Relaxed structures from a DFT study of interstitial C at the 1/2⟨110⟩ edge dislocation in Ir (Fm-3m)

They can include metastable forms and reference structures, such as a clean host or a free molecule. Learned potentials proposed many of the starting structures, and made any amorphous part.

The defect in the dipole's cell (CIr744), relaxed in PBEsol with the first 496 atoms held:
745
Lattice="42.242 0 0 0.0701 26.5451 2.3458 0 0 9.383" pbc="T T T"
Ir 2.668 1.22 0.73
Ir 16.853 1.278 0.72
Ir 5.489 1.352 0.706
Ir 8.315 1.439 0.677
Ir 11.181 1.449 0.669
Ir 14.026 1.4 0.69
Ir 28.224 7.383 0.734
Ir 30.926 7.353 0.733
Ir 33.63 7.372 0.733
Ir 36.332 7.435 0.734
Ir 25.526 7.457 0.736
Ir 39.026 7.532 0.736
Ir 22.84 7.565 0.741
Ir 41.702 7.654 0.747
Ir 39.303 0.955 0.769
Ir 42.103 1.085 0.75
Ir 20.177 7.7 0.76
Ir 2.107 7.796 0.775
Ir 17.555 7.863 0.803
Ir 4.707 7.96 0.83
Ir 7.276 8.044 0.896
Ir 9.841 8.022 0.949
Ir 12.414 8.031 0.931
Ir 14.977 8.009 0.867
Ir 6.8 3.602 1.431
Ir 9.733 3.622 1.377
Ir 12.665 3.618 1.392
Ir 37.836 3.08 1.538
Ir 21.181 3.238 1.515
Ir 40.616 3.198 1.523
Ir 1.162 3.329 1.503
Ir 18.383 3.382 1.49
Ir 3.962 3.468 1.474
Ir 15.565 3.534 1.456
Ir 26.924 9.634 1.507
Ir 29.598 9.582 1.502
Ir 32.273 9.576 1.502
Ir 34.949 9.616 1.505
Ir 24.257 9.728 1.515
Ir 37.622 9.698 1.511
Ir 40.283 9.813 1.522
Ir 0.686 9.95 1.541
Ir 21.604 9.854 1.529
Ir 40.096 16.521 1.542
Ir 18.97 10.005 1.554
Ir 3.313 10.1 1.57
Ir 5.931 10.223 1.606
Ir 13.737 10.248 1.623
Ir 16.351 10.158 1.589
Ir 8.541 10.271 1.633
Ir 11.137 10.272 1.638
Ir 0.492 16.664 1.564
Ir 3.149 16.787 1.577
Ir 16.514 16.827 1.579
Ir 5.818 16.881 1.584
Ir 8.494 16.936 1.588
Ir 11.169 16.945 1.59
Ir 13.844 16.908 1.586
Ir 8.284 5.759 2.011
Ir 11.192 5.761 1.983
Ir 14.15 5.728 2.069
Ir 17.116 5.632 2.23
Ir 5.264 5.703 2.182
Ir 33.652 5.159 2.313
Ir 36.393 5.227 2.308
Ir 39.138 5.327 2.3
Ir 22.684 5.359 2.296
Ir 41.892 5.447 2.288
Ir 19.923 5.49 2.277
Ir 2.424 5.579 2.26
Ir 33.597 11.81 2.27
Ir 36.253 11.873 2.282
Ir 38.904 11.98 2.296
Ir 41.544 12.115 2.315
Ir 20.355 12.164 2.323
Ir 1.937 12.261 2.339
Ir 38.68 18.671 2.3
Ir 41.312 18.822 2.337
Ir 40.864 25.39 2.347
Ir 1.424 25.523 2.329
Ir 4.221 25.648 2.309
Ir 7.017 25.749 2.291
Ir 15.44 25.696 2.301
Ir 9.823 25.798 2.282
Ir 12.638 25.779 2.285
Ir 17.726 12.317 2.352
Ir 4.569 12.395 2.368
Ir 15.094 12.433 2.383
Ir 7.204 12.476 2.398
Ir 9.835 12.503 2.415
Ir 12.462 12.49 2.409
Ir 1.739 18.95 2.353
Ir 4.428 19.056 2.357
Ir 7.128 19.131 2.358
Ir 15.235 19.091 2.356
Ir 9.832 19.166 2.358
Ir 12.534 19.152 2.358
Ir 6.901 1.404 3.036
Ir 12.611 1.437 3.022
Ir 9.741 1.451 3.015
Ir 37.904 0.892 3.124
Ir 40.702 1.019 3.105
Ir 1.263 1.153 3.086
Ir 18.266 1.205 3.077
Ir 4.078 1.289 3.065
Ir 15.44 1.345 3.052
Ir 26.874 7.415 3.08
Ir 29.575 7.362 3.079
Ir 32.278 7.357 3.079
Ir 34.981 7.399 3.079
Ir 24.181 7.507 3.083
Ir 37.68 7.48 3.08
Ir 21.505 7.63 3.094
Ir 40.367 7.59 3.086
Ir 0.788 7.722 3.104
Ir 18.86 7.777 3.123
Ir 3.413 7.877 3.145
Ir 37.529 14.145 3.074
Ir 40.161 14.284 3.102
Ir 0.554 14.429 3.126
Ir 19.109 14.479 3.132
Ir 3.196 14.561 3.144
Ir 16.465 14.604 3.149
Ir 0.226 21.094 3.146
Ir 2.979 21.211 3.135
Ir 5.723 21.307 3.128
Ir 13.938 21.339 3.125
Ir 16.682 21.254 3.132
Ir 8.463 21.368 3.123
Ir 11.2 21.38 3.123
Ir 16.264 7.949 3.179
Ir 5.994 8.019 3.209
Ir 13.695 8.034 3.247
Ir 5.849 14.661 3.157
Ir 8.505 14.715 3.168
Ir 11.159 14.723 3.171
Ir 13.813 14.687 3.163
Ir 39.701 20.963 3.17
Ir 8.557 8.041 3.273
Ir 11.129 8.018 3.297
Ir 8.262 3.624 3.741
Ir 11.193 3.619 3.722
Ir 19.783 3.308 3.849
Ir 2.56 3.398 3.836
Ir 5.374 3.54 3.803
Ir 16.979 3.456 3.82
Ir 14.134 3.597 3.773
Ir 28.261 9.602 3.85
Ir 30.936 9.573 3.847
Ir 33.611 9.59 3.849
Ir 36.449 3.028 3.89
Ir 39.225 3.137 3.877
Ir 42.009 3.262 3.859
Ir 25.59 9.676 3.856
Ir 36.286 9.652 3.853
Ir 22.928 9.787 3.867
Ir 38.954 9.752 3.861
Ir 20.285 9.927 3.886
Ir 41.608 9.879 3.876
Ir 2.001 10.024 3.9
Ir 17.659 10.085 3.916
Ir 4.623 10.17 3.934
Ir 38.783 16.446 3.872
Ir 41.413 16.594 3.9
Ir 1.818 16.728 3.917
Ir 4.482 16.838 3.927
Ir 17.845 16.773 3.92
Ir 7.156 16.914 3.933
Ir 9.832 16.946 3.935
Ir 12.507 16.933 3.934
Ir 15.18 16.873 3.929
Ir 40.962 23.214 3.93
Ir 1.507 23.342 3.911
Ir 4.286 23.459 3.897
Ir 7.058 23.548 3.886
Ir 15.374 23.501 3.892
Ir 9.83 23.593 3.882
Ir 12.601 23.575 3.884
Ir 15.043 10.213 3.953
Ir 7.238 10.257 3.968
Ir 9.84 10.274 3.984
Ir 12.435 10.265 3.979
Ir 9.744 5.763 4.33
Ir 6.777 5.737 4.43
Ir 12.648 5.752 4.35
Ir 15.676 5.691 4.517
Ir 24.061 5.301 4.647
Ir 37.765 5.274 4.65
Ir 21.305 5.423 4.634
Ir 40.514 5.385 4.641
Ir 1.031 5.513 4.623
Ir 3.833 5.646 4.58
Ir 18.526 5.561 4.604
Ir 34.925 11.836 4.621
Ir 37.58 11.921 4.634
Ir 5.619 25.703 4.646
Ir 14.04 25.745 4.637
Ir 8.418 25.781 4.63
Ir 11.232 25.798 4.628
Ir 32.284 5.142 4.66
Ir 35.022 5.188 4.657
Ir 40.225 12.045 4.651
Ir 21.671 12.089 4.657
Ir 0.62 12.187 4.672
Ir 19.04 12.241 4.683
Ir 3.253 12.332 4.699
Ir 5.886 12.443 4.729
Ir 16.41 12.382 4.713
Ir 13.778 12.468 4.744
Ir 39.99 18.75 4.668
Ir 0.401 18.888 4.692
Ir 3.081 19.006 4.701
Ir 16.582 19.046 4.701
Ir 5.777 19.098 4.703
Ir 13.885 19.127 4.703
Ir 8.48 19.154 4.704
Ir 11.183 19.165 4.704
Ir 39.46 25.323 4.703
Ir 42.266 25.457 4.684
Ir 2.823 25.587 4.665
Ir 16.84 25.638 4.656
Ir 8.52 12.495 4.755
Ir 11.148 12.501 4.761
Ir 42.103 1.085 5.442
Ir 2.668 1.22 5.422
Ir 16.853 1.279 5.411
Ir 5.489 1.353 5.398
Ir 8.315 1.439 5.369
Ir 11.181 1.449 5.36
Ir 14.027 1.4 5.381
Ir 28.224 7.383 5.425
Ir 30.926 7.353 5.424
Ir 33.63 7.372 5.425
Ir 36.332 7.435 5.425
Ir 25.526 7.457 5.427
Ir 39.026 7.532 5.428
Ir 22.84 7.565 5.433
Ir 41.702 7.653 5.439
Ir 36.212 14.091 5.404
Ir 38.845 14.211 5.434
Ir 39.303 0.955 5.46
Ir 20.177 7.7 5.451
Ir 2.107 7.796 5.467
Ir 17.555 7.863 5.494
Ir 4.706 7.96 5.521
Ir 41.478 14.357 5.46
Ir 1.874 14.498 5.481
Ir 17.789 14.546 5.487
Ir 4.521 14.617 5.497
Ir 7.177 14.694 5.509
Ir 9.832 14.725 5.517
Ir 12.485 14.711 5.514
Ir 15.139 14.652 5.502
Ir 41.089 21.03 5.501
Ir 1.604 21.155 5.486
Ir 4.352 21.263 5.477
Ir 7.094 21.343 5.471
Ir 15.309 21.3 5.474
Ir 9.832 21.38 5.468
Ir 12.568 21.366 5.469
Ir 7.276 8.044 5.588
Ir 9.841 8.022 5.641
Ir 12.414 8.031 5.622
Ir 14.977 8.009 5.559
Ir 15.564 3.534 6.148
Ir 6.8 3.602 6.122
Ir 9.733 3.622 6.068
Ir 12.665 3.618 6.084
Ir 37.836 3.08 6.229
Ir 21.181 3.238 6.207
Ir 40.616 3.198 6.214
Ir 1.162 3.329 6.194
Ir 18.384 3.381 6.181
Ir 3.962 3.468 6.166
Ir 26.924 9.634 6.198
Ir 29.598 9.582 6.194
Ir 32.273 9.576 6.193
Ir 34.949 9.616 6.197
Ir 24.257 9.728 6.206
Ir 37.622 9.698 6.203
Ir 40.283 9.813 6.213
Ir 0.686 9.95 6.232
Ir 21.604 9.854 6.221
Ir 18.97 10.005 6.245
Ir 40.096 16.521 6.234
Ir 2.897 23.403 6.249
Ir 16.763 23.449 6.244
Ir 5.673 23.508 6.236
Ir 13.988 23.544 6.232
Ir 8.444 23.577 6.229
Ir 11.215 23.592 6.228
Ir 3.313 10.1 6.262
Ir 5.931 10.223 6.298
Ir 13.737 10.248 6.314
Ir 16.351 10.158 6.28
Ir 8.541 10.271 6.324
Ir 11.137 10.272 6.33
Ir 0.492 16.664 6.256
Ir 3.149 16.787 6.269
Ir 16.514 16.827 6.271
Ir 5.818 16.881 6.276
Ir 8.494 16.936 6.28
Ir 11.169 16.945 6.281
Ir 13.844 16.908 6.277
Ir 39.565 23.145 6.288
Ir 0.115 23.28 6.266
Ir 8.284 5.759 6.702
Ir 11.192 5.761 6.675
Ir 14.15 5.728 6.76
Ir 17.116 5.632 6.922
Ir 5.264 5.703 6.873
Ir 33.652 5.159 7.005
Ir 36.393 5.227 7
Ir 39.138 5.327 6.992
Ir 22.684 5.359 6.987
Ir 41.892 5.447 6.98
Ir 19.923 5.49 6.968
Ir 2.424 5.579 6.952
Ir 33.597 11.81 6.962
Ir 36.253 11.873 6.973
Ir 38.904 11.98 6.988
Ir 41.544 12.115 7.006
Ir 20.355 12.164 7.015
Ir 1.936 12.261 7.031
Ir 17.726 12.317 7.043
Ir 38.68 18.671 6.992
Ir 41.312 18.822 7.029
Ir 1.739 18.95 7.044
Ir 4.428 19.056 7.048
Ir 7.128 19.131 7.049
Ir 15.235 19.091 7.048
Ir 9.832 19.166 7.05
Ir 12.534 19.152 7.049
Ir 40.864 25.39 7.039
Ir 1.424 25.523 7.02
Ir 4.221 25.648 7.001
Ir 7.017 25.749 6.983
Ir 15.441 25.696 6.992
Ir 9.823 25.798 6.973
Ir 12.638 25.779 6.977
Ir 4.569 12.395 7.059
Ir 15.094 12.433 7.075
Ir 7.204 12.476 7.089
Ir 9.835 12.503 7.106
Ir 12.462 12.49 7.101
Ir 15.44 1.345 7.743
Ir 6.901 1.405 7.728
Ir 12.611 1.437 7.714
Ir 9.741 1.451 7.706
Ir 37.904 0.892 7.816
Ir 40.702 1.019 7.797
Ir 1.264 1.153 7.778
Ir 18.266 1.205 7.769
Ir 4.078 1.289 7.756
Ir 26.874 7.415 7.772
Ir 29.575 7.362 7.77
Ir 32.278 7.357 7.77
Ir 34.981 7.399 7.771
Ir 24.181 7.507 7.775
Ir 37.68 7.48 7.772
Ir 21.505 7.63 7.786
Ir 40.367 7.59 7.777
Ir 0.788 7.722 7.796
Ir 18.86 7.777 7.815
Ir 3.413 7.877 7.837
Ir 37.529 14.145 7.766
Ir 40.161 14.284 7.794
Ir 0.554 14.429 7.817
Ir 19.109 14.479 7.824
Ir 3.196 14.561 7.835
Ir 16.465 14.604 7.841
Ir 5.849 14.661 7.849
Ir 0.226 21.094 7.838
Ir 2.979 21.211 7.827
Ir 5.723 21.307 7.819
Ir 13.938 21.339 7.817
Ir 16.682 21.254 7.824
Ir 8.463 21.368 7.815
Ir 11.2 21.38 7.814
Ir 16.264 7.949 7.87
Ir 5.994 8.019 7.9
Ir 13.695 8.034 7.938
Ir 8.505 14.715 7.86
Ir 11.159 14.723 7.863
Ir 13.813 14.687 7.855
Ir 39.701 20.963 7.862
Ir 8.558 8.041 7.964
Ir 11.129 8.018 7.988
Ir 8.262 3.625 8.433
Ir 11.194 3.619 8.413
Ir 19.783 3.308 8.541
Ir 2.56 3.398 8.527
Ir 5.374 3.54 8.494
Ir 16.979 3.456 8.511
Ir 14.134 3.597 8.465
Ir 28.261 9.602 8.542
Ir 30.935 9.573 8.539
Ir 33.611 9.59 8.54
Ir 25.59 9.676 8.547
Ir 36.286 9.652 8.545
Ir 36.449 3.028 8.582
Ir 39.225 3.137 8.568
Ir 42.009 3.262 8.551
Ir 22.928 9.787 8.558
Ir 38.954 9.752 8.553
Ir 20.285 9.927 8.577
Ir 41.608 9.879 8.567
Ir 2.001 10.024 8.591
Ir 17.659 10.085 8.608
Ir 4.623 10.17 8.625
Ir 15.043 10.213 8.644
Ir 38.783 16.446 8.564
Ir 41.413 16.594 8.592
Ir 1.818 16.728 8.609
Ir 4.482 16.838 8.619
Ir 17.845 16.773 8.612
Ir 7.156 16.914 8.624
Ir 9.832 16.946 8.627
Ir 12.507 16.933 8.625
Ir 15.18 16.873 8.62
Ir 40.962 23.214 8.622
Ir 1.507 23.342 8.603
Ir 4.286 23.459 8.588
Ir 7.058 23.548 8.577
Ir 15.374 23.501 8.583
Ir 9.83 23.593 8.574
Ir 12.601 23.575 8.575
Ir 7.238 10.257 8.659
Ir 9.84 10.274 8.675
Ir 12.435 10.265 8.671
Ir 9.744 5.764 9.022
Ir 12.648 5.752 9.041
Ir 6.776 5.737 9.122
Ir 15.676 5.691 9.209
Ir 35.022 5.188 9.348
Ir 24.061 5.301 9.339
Ir 37.765 5.274 9.342
Ir 21.305 5.423 9.326
Ir 40.515 5.385 9.332
Ir 1.031 5.513 9.315
Ir 3.833 5.646 9.271
Ir 18.526 5.561 9.295
Ir 34.925 11.836 9.313
Ir 37.58 11.921 9.326
Ir 40.225 12.045 9.342
Ir 21.671 12.089 9.349
Ir 16.84 25.638 9.348
Ir 5.619 25.703 9.337
Ir 14.04 25.745 9.329
Ir 8.418 25.781 9.322
Ir 11.232 25.798 9.319
Ir 32.284 5.142 9.352
Ir 0.62 12.187 9.363
Ir 19.04 12.241 9.374
Ir 3.253 12.332 9.39
Ir 5.886 12.443 9.421
Ir 16.41 12.382 9.404
Ir 8.52 12.495 9.446
Ir 13.777 12.468 9.436
Ir 39.99 18.75 9.36
Ir 0.401 18.888 9.384
Ir 3.081 19.006 9.393
Ir 16.582 19.046 9.392
Ir 5.777 19.098 9.395
Ir 13.885 19.127 9.395
Ir 8.48 19.154 9.395
Ir 11.183 19.165 9.395
Ir 39.46 25.323 9.395
Ir 42.266 25.457 9.375
Ir 2.823 25.587 9.356
Ir 11.148 12.501 9.452
Ir 36.212 14.091 10.096
Ir 38.845 14.211 10.126
Ir 41.478 14.357 10.152
Ir 1.874 14.498 10.172
Ir 17.789 14.546 10.179
Ir 4.521 14.617 10.188
Ir 7.177 14.694 10.201
Ir 9.832 14.725 10.209
Ir 12.485 14.711 10.206
Ir 15.139 14.652 10.194
Ir 41.089 21.03 10.192
Ir 1.604 21.155 10.178
Ir 4.352 21.263 10.168
Ir 7.094 21.343 10.162
Ir 15.309 21.3 10.166
Ir 9.832 21.38 10.16
Ir 12.568 21.366 10.161
Ir 2.897 23.403 10.941
Ir 16.763 23.449 10.936
Ir 5.673 23.508 10.928
Ir 13.988 23.544 10.924
Ir 8.444 23.577 10.92
Ir 11.215 23.592 10.92
Ir 39.565 23.145 10.979
Ir 0.115 23.28 10.957
Ir 19.668 1.139 0.739
Ir 28.095 0.719 0.775
Ir 30.902 0.694 0.8
Ir 25.294 0.846 0.763
Ir 33.723 0.761 0.799
Ir 36.516 0.847 0.788
Ir 22.477 1 0.752
Ir 29.519 2.914 1.544
Ir 32.289 2.926 1.549
Ir 26.756 2.985 1.533
Ir 35.065 2.992 1.548
Ir 23.973 3.107 1.524
Ir 29.653 16.246 1.474
Ir 32.25 16.228 1.471
Ir 27.054 16.297 1.498
Ir 34.857 16.264 1.488
Ir 24.437 16.42 1.523
Ir 37.472 16.374 1.514
Ir 21.811 16.567 1.548
Ir 19.172 16.709 1.568
Ir 33.527 18.448 2.211
Ir 28.401 18.525 2.205
Ir 30.969 18.47 2.187
Ir 30.913 5.13 2.313
Ir 25.44 5.242 2.302
Ir 28.18 5.161 2.309
Ir 28.286 11.82 2.277
Ir 30.941 11.79 2.27
Ir 25.635 11.902 2.288
Ir 22.99 12.019 2.302
Ir 36.091 18.519 2.258
Ir 25.837 18.556 2.27
Ir 23.234 18.726 2.313
Ir 20.592 18.865 2.339
Ir 26.681 25.107 2.338
Ir 23.838 25.304 2.345
Ir 21.028 25.447 2.33
Ir 18.234 25.577 2.317
Ir 17.923 18.991 2.352
Ir 29.564 24.997 2.39
Ir 32.442 25.087 2.416
Ir 35.265 25.156 2.397
Ir 38.068 25.264 2.37
Ir 29.633 14.018 3.033
Ir 32.261 14.009 3.035
Ir 29.491 0.687 3.134
Ir 26.694 0.781 3.115
Ir 35.118 0.8 3.14
Ir 23.885 0.923 3.1
Ir 21.074 1.069 3.092
Ir 34.895 14.048 3.051
Ir 27.002 14.076 3.059
Ir 24.37 14.187 3.087
Ir 21.741 14.331 3.11
Ir 24.849 20.855 3.107
Ir 22.128 21.01 3.135
Ir 19.41 21.14 3.133
Ir 32.317 0.725 3.152
Ir 36.902 20.839 3.228
Ir 34.007 20.765 3.366
Ir 31.123 20.719 3.524
Ir 28.142 20.765 3.569
Ir 30.948 16.231 3.817
Ir 33.552 16.237 3.822
Ir 28.359 16.262 3.826
Ir 36.164 16.311 3.846
Ir 28.138 2.941 3.888
Ir 30.901 2.907 3.893
Ir 25.366 3.041 3.875
Ir 33.677 2.955 3.897
Ir 22.579 3.173 3.864
Ir 25.746 16.348 3.854
Ir 23.126 16.495 3.883
Ir 20.495 16.641 3.906
Ir 26.473 22.909 3.908
Ir 23.69 23.129 3.925
Ir 20.915 23.269 3.908
Ir 18.141 23.393 3.9
Ir 35.387 22.963 3.994
Ir 38.18 23.081 3.956
Ir 29.672 22.861 4.096
Ir 32.523 22.898 4.054
Ir 32.246 18.435 4.542
Ir 29.679 18.541 4.538
Ir 29.613 11.799 4.617
Ir 32.269 11.79 4.615
Ir 26.959 11.854 4.628
Ir 24.31 11.956 4.64
Ir 27.125 18.486 4.584
Ir 34.806 18.471 4.577
Ir 37.379 18.59 4.628
Ir 24.552 18.655 4.638
Ir 29.547 5.137 4.658
Ir 26.81 5.196 4.651
Ir 21.92 18.799 4.675
Ir 19.261 18.931 4.692
Ir 28.11 25.047 4.696
Ir 25.263 25.214 4.686
Ir 36.665 25.205 4.727
Ir 22.428 25.376 4.68
Ir 19.631 25.511 4.67
Ir 31.011 25.059 4.77
Ir 33.856 25.113 4.752
Ir 22.477 1 5.443
Ir 19.667 1.139 5.431
Ir 28.319 14.041 5.388
Ir 30.949 13.999 5.377
Ir 33.578 14.02 5.387
Ir 25.686 14.124 5.418
Ir 23.057 14.26 5.445
Ir 26.2 20.781 5.449
Ir 28.094 0.716 5.473
Ir 30.892 0.68 5.484
Ir 33.722 0.759 5.495
Ir 36.515 0.846 5.479
Ir 25.286 0.852 5.452
Ir 20.426 14.406 5.467
Ir 23.494 20.944 5.484
Ir 38.31 20.898 5.536
Ir 20.766 21.077 5.475
Ir 18.036 21.199 5.476
Ir 35.462 20.796 5.634
Ir 32.598 20.729 5.777
Ir 29.602 20.786 5.905
Ir 29.52 2.913 6.236
Ir 32.283 2.918 6.239
Ir 26.755 2.983 6.227
Ir 35.065 2.991 6.241
Ir 23.972 3.107 6.216
Ir 29.66 16.23 6.162
Ir 32.251 16.226 6.161
Ir 27.053 16.292 6.184
Ir 34.858 16.264 6.178
Ir 24.441 16.429 6.215
Ir 37.473 16.374 6.205
Ir 21.814 16.57 6.241
Ir 27.871 22.846 6.232
Ir 19.172 16.709 6.259
Ir 36.781 23.02 6.319
Ir 25.088 23.056 6.269
Ir 22.289 23.201 6.256
Ir 19.524 23.331 6.25
Ir 31.138 22.863 6.43
Ir 33.97 22.925 6.359
Ir 28.422 18.447 6.906
Ir 33.527 18.441 6.904
Ir 30.964 18.478 6.872
Ir 36.091 18.519 6.949
Ir 30.914 5.131 7.004
Ir 25.44 5.242 6.993
Ir 28.18 5.161 7
Ir 28.286 11.82 6.967
Ir 30.942 11.787 6.961
Ir 25.633 11.9 6.979
Ir 22.99 12.02 6.995
Ir 25.858 18.588 6.964
Ir 23.24 18.724 7.006
Ir 20.595 18.868 7.031
Ir 17.924 18.991 7.042
Ir 26.689 25.13 7.042
Ir 23.829 25.304 7.028
Ir 21.027 25.446 7.021
Ir 18.233 25.578 7.009
Ir 29.509 24.969 7.071
Ir 32.447 25.078 7.112
Ir 35.26 25.155 7.085
Ir 38.066 25.263 7.06
Ir 29.634 14.011 7.726
Ir 32.262 14.008 7.725
Ir 34.895 14.048 7.742
Ir 27.002 14.072 7.749
Ir 29.499 0.688 7.827
Ir 32.299 0.706 7.832
Ir 26.69 0.775 7.808
Ir 35.121 0.801 7.833
Ir 23.877 0.93 7.796
Ir 21.074 1.07 7.784
Ir 24.371 14.189 7.777
Ir 21.742 14.332 7.802
Ir 24.842 20.869 7.818
Ir 22.124 21.008 7.821
Ir 19.4 21.141 7.821
Ir 27.676 20.731 7.852
Ir 36.898 20.84 7.92
Ir 34.039 20.761 8.051
Ir 31.184 20.73 8.153
Ir 30.953 16.224 8.506
Ir 33.553 16.236 8.515
Ir 25.743 16.342 8.544
Ir 28.358 16.251 8.518
Ir 36.164 16.312 8.537
Ir 28.138 2.94 8.576
Ir 30.902 2.908 8.584
Ir 33.672 2.95 8.585
Ir 25.366 3.041 8.567
Ir 22.576 3.176 8.558
Ir 23.127 16.499 8.576
Ir 20.495 16.64 8.596
Ir 26.406 22.993 8.603
Ir 23.674 23.128 8.605
Ir 38.178 23.081 8.647
Ir 20.908 23.268 8.598
Ir 18.138 23.394 8.592
Ir 29.524 22.769 8.682
Ir 32.576 22.896 8.736
Ir 35.384 22.969 8.689
Ir 32.245 18.446 9.227
Ir 29.687 18.491 9.222
Ir 29.547 5.137 9.349
Ir 26.811 5.196 9.342
Ir 29.614 11.8 9.309
Ir 32.268 11.792 9.308
Ir 26.959 11.853 9.319
Ir 24.311 11.958 9.332
Ir 27.127 18.463 9.285
Ir 34.807 18.471 9.271
Ir 37.38 18.591 9.32
Ir 24.553 18.667 9.332
Ir 21.919 18.795 9.367
Ir 19.26 18.93 9.383
Ir 28.114 25.044 9.409
Ir 30.959 24.992 9.429
Ir 33.862 25.117 9.447
Ir 25.241 25.227 9.388
Ir 36.666 25.206 9.419
Ir 22.427 25.378 9.372
Ir 19.631 25.512 9.361
C 28.173 21.412 9.674
Ir 28.317 14.039 10.082
Ir 30.946 14.009 10.07
Ir 33.578 14.02 10.079
Ir 25.687 14.124 10.11
Ir 23.057 14.262 10.137
Ir 20.425 14.405 10.158
Ir 26.272 20.779 10.23
Ir 23.466 20.939 10.166
Ir 38.315 20.898 10.225
Ir 20.759 21.075 10.164
Ir 18.04 21.199 10.169
Ir 35.478 20.796 10.328
Ir 32.608 20.737 10.457
Ir 29.784 20.712 10.586
Ir 22.294 23.201 10.948
Ir 19.528 23.333 10.942
Ir 25.041 23.045 10.963
Ir 36.786 23.021 11.012
Ir 28.032 22.841 11.108
Ir 31.178 22.877 11.11
Ir 33.973 22.926 11.064
